Relaxed crystal structures

BaPbZr2O6 (R3), relaxed in r2SCAN:
{"group": "R3", "cell": {"a": 5.918, "c": 14.59}, "sites": [["Ba", "3a", 0, 0, 0.26], ["Pb", "3a", 0, 0, 0.7831], ["Zr", "3a", 0, 0, 0.0098], ["Zr", "3a", 0, 0, 0.5053], ["O", "9b", 0.5318, 0.015, 0.2444], ["O", "9b", 0.4715, 0.0031, 0.7505]]}

BaZr2SnO6 (R3m), relaxed in r2SCAN:
{"group": "R3m", "cell": {"a": 5.93, "c": 14.678}, "sites": [["Ba", "3a", 0, 0, 0], ["Zr", "3a", 0, 0, 0.2404], ["Zr", "3a", 0, 0, 0.7511], ["Sn", "3a", 0, 0, 0.536], ["O", "9b", 0.1694, 0.8306, 0.8195], ["O", "9b", 0.1787, 0.8213, 0.3098]]}

Ba2ThZrO6 (P4/mbm), relaxed in r2SCAN:
{"group": "P4/mbm", "cell": {"a": 6.104, "c": 8.857}, "sites": [["Ba", "4f", 0, 0.5, 0.2696], ["Th", "2a", 0, 0, 0], ["Zr", "2b", 0, 0, 0.5], ["O", "4e", 0, 0, 0.2655], ["O", "4g", 0.1706, 0.6706, 0], ["O", "4h", 0.2608, 0.7608, 0.5]]}
